Relaxed crystal structures

RbAgC2 (P42/mmc), relaxed in r2SCAN:
{"group": "P4_2/mmc", "cell": {"a": 5.259, "c": 7.795}, "sites": [["Rb", "2f", 0.5, 0.5, 0.25], ["Ag", "2a", 0, 0, 0], ["C", "4j", 0.3822, 0, 0]]}

RbAgC2 (P-6m2), relaxed in r2SCAN:
{"group": "P-6m2", "cell": {"a": 5.364, "c": 5.292}, "sites": [["Ag", "1a", 0, 0, 0], ["Rb", "1d", "1/3", "2/3", 0.5], ["C", "2g", 0, 0, 0.3828]]}

Rb3AgC4 (R-3m), relaxed in r2SCAN:
{"group": "R-3m", "cell": {"a": 5.388, "c": 26.672}, "sites": [["Ag", "3a", 0, 0, 0], ["Rb", "3b", 0, 0, 0.5], ["Rb", "6c", 0, 0, 0.2452], ["C", "6c", 0, 0, 0.0762], ["C", "6c", 0, 0, 0.1232]]}

Rb2AgAlC6 (Pmm2), relaxed in r2SCAN:
{"group": "Pmm2", "cell": {"a": 4.741, "b": 10.192, "c": 4.537}, "sites": [["Al", "1a", 0, 0, 0.5], ["Ag", "1b", 0, 0.5, 0.2943], ["Rb", "2h", 0.5, 0.2824, 0.8252], ["C", "2e", 0.37, 0, 0.6932], ["C", "2g", 0, 0.1796, 0.3271], ["C", "2g", 0, 0.3008, 0.3036]]}

Rb2AgC3 (R3m), relaxed in r2SCAN:
{"group": "R3m", "cell": {"a": 5.382, "c": 42.546}, "sites": [["Ag", "3a", 0, 0, 0.0623], ["Ag", "3a", 0, 0, 0.9378], ["Rb", "3a", 0, 0, 0.4999], ["Rb", "3a", 0, 0, 0.2161], ["Rb", "3a", 0, 0, 0.7843], ["Rb", "3a", 0, 0, 0.6658], ["C", "3a", 0, 0, 0.0146], ["C", "3a", 0, 0, 0.9854], ["C", "3a", 0, 0, 0.1101], ["C", "3a", 0, 0, 0.8901], ["C", "3a", 0, 0, 0.1395], ["C", "3a", 0, 0, 0.8607]]}

RbBaAgC4 (I4mm), relaxed in r2SCAN:
{"group": "I4mm", "cell": {"a": 4.392, "c": 18.468}, "sites": [["Ag", "2a", 0, 0, 0], ["Ba", "2a", 0, 0, 0.6744], ["Rb", "2a", 0, 0, 0.3591], ["C", "2a", 0, 0, 0.11], ["C", "2a", 0, 0, 0.1778], ["C", "2a", 0, 0, 0.8903], ["C", "2a", 0, 0, 0.8229]]}
